Relaxed structures: GaP0.375Sb0.625/In0.1875Ga0.8125As on GaAs0.75Sb0.25(001)

Each layer is strained to the substrate's lattice, and an alloy is one quasirandom cell.

Bulk GaP0.375Sb0.625, strained in its (001) plane (GaP0.375Sb0.625), relaxed in r2SCAN+rVV10:
{"group": "Pm", "cell": {"a": 8.154, "b": 8.154, "c": 11.849, "beta": 90.0}, "sites": [["Ga", "1a", 0.2534, 0, 0.3117], ["Ga", "1a", 0.2692, 0, 0.8211], ["Ga", "1a", 0.7272, 0, 0.8262], ["Ga", "1a", 0.7504, 0, 0.3301], ["Ga", "1b", 0.2495, 0.5, 0.8052], ["Ga", "1b", 0.2663, 0.5, 0.3016], ["Ga", "1b", 0.7289, 0.5, 0.3195], ["Ga", "1b", 0.7509, 0.5, 0.8118], ["Ga", "2c", 0.0017, 0.228, 0.5522], ["Ga", "2c", 0.0207, 0.2493, 0.0791], ["Ga", "2c", 0.4835, 0.2323, 0.0661], ["Ga", "2c", 0.4963, 0.2496, 0.5397], ["P", "1a", 0.0058, 0, 0.4298], ["P", "1a", 0.4923, 0, 0.9458], ["P", "1a", 0.4963, 0, 0.4306], ["P", "1b", 0.4919, 0.5, 0.4303], ["P", "2c", 0.2581, 0.2452, 0.1942], ["Sb", "1a", 0.0038, 0, 0.9438], ["Sb", "1b", 0.0031, 0.5, 0.4327], ["Sb", "1b", 0.0066, 0.5, 0.9442], ["Sb", "1b", 0.4943, 0.5, 0.9425], ["Sb", "2c", 0.2552, 0.2425, 0.6811], ["Sb", "2c", 0.7433, 0.2432, 0.6815], ["Sb", "2c", 0.7463, 0.2449, 0.1926]]}

A superlattice of the two layers (24 As, 44 Ga, 4 In, 11 P and 13 Sb atoms), relaxed in r2SCAN:
96
Lattice="8.1544 0 0 0 8.1544 0 0 0 34.8909" pbc="T T T"
Ga 3.938 0.034 0.743
Ga 3.938 4.043 0.783
Ga 0.159 4.079 0.801
Ga 0.158 8.151 0.793
P 2.069 0.016 2.224
Sb 6.102 0.02 2.213
P 2.062 4.061 2.241
Sb 6.109 4.057 2.229
Ga 2.13 6.119 3.541
Ga 2.054 2.036 3.623
Ga 6.117 2.036 3.839
Ga 5.971 6.119 3.761
P 4.042 2.038 5.048
P 4.007 6.117 5.047
P 0.04 2.037 5.053
Sb 0.024 6.119 5.14
Ga 4.044 0.004 6.365
Ga 4.044 4.074 6.366
Ga 0.013 0.192 6.533
Ga 0.013 3.886 6.533
Sb 2.083 0.064 8.065
Sb 6.058 0.059 8.067
Sb 2.084 4.014 8.07
Sb 6.057 4.019 8.071
Ga 2.033 6.12 9.556
Ga 6.13 6.119 9.626
Ga 2.193 2.035 9.744
Ga 5.931 2.035 9.799
Sb 0.03 2.04 11.221
P 4.018 2.03 11.222
Sb 0.054 6.122 11.223
Sb 4.039 6.126 11.188
Ga 3.95 3.928 12.643
Ga 3.958 0.152 12.684
Ga 0.169 0.01 12.848
Ga 0.168 4.076 12.84
P 2.117 0.052 14.212
Sb 6.089 0.059 14.222
P 2.132 4.039 14.179
Sb 6.064 4.033 14.178
Ga 2.213 6.109 15.469
Ga 2.082 2.065 15.623
Ga 5.899 6.106 15.7
Ga 6.118 2.069 15.867
Sb 0.035 6.035 16.944
P 0.068 2.135 17.025
P 4.041 2.042 17.083
P 3.999 6.116 17.076
Ga 4.035 0.01 18.408
Ga 4.039 4.068 18.404
In 0.035 0.112 18.541
Ga 0.042 3.97 18.522
As 6.073 4.052 19.843
As 5.975 0.012 19.923
As 2.086 4.051 19.917
As 2.178 0.012 19.999
Ga 6.027 2.05 21.317
Ga 2.096 6.094 21.327
Ga 6.059 6.094 21.28
Ga 2.121 2.05 21.364
As 8.141 2.035 22.599
As 8.145 6.113 22.597
As 4.087 6.1 22.81
As 4.085 2.048 22.858
Ga 4.082 4.084 24.249
In 8.151 4.074 24.219
In 8.151 8.152 24.22
Ga 4.082 8.142 24.257
As 2.14 4.079 25.736
As 6.016 4.079 25.734
As 2.126 8.149 25.759
As 6.03 8.149 25.758
Ga 6.064 2.053 27.137
Ga 6.064 6.099 27.141
Ga 2.095 2.052 27.151
Ga 2.093 6.099 27.155
As 8.146 2.125 28.465
As 8.145 6.026 28.461
As 4.091 2.035 28.626
As 4.091 6.116 28.628
Ga 4.094 4.075 30.031
Ga 8.141 4.08 29.962
In 8.136 8.148 29.976
Ga 4.096 8.153 30.043
As 2.022 4.079 31.375
As 6.135 4.079 31.454
As 2.113 8.147 31.465
As 6.044 8.148 31.547
Ga 2.03 2.056 32.792
Ga 2.053 6.092 32.815
Ga 6.123 2.058 32.906
Ga 6.109 6.093 32.928
As 4.016 2.062 34.229
As 0.061 2.041 34.271
As 0.065 6.111 34.27
As 4.021 6.092 34.289
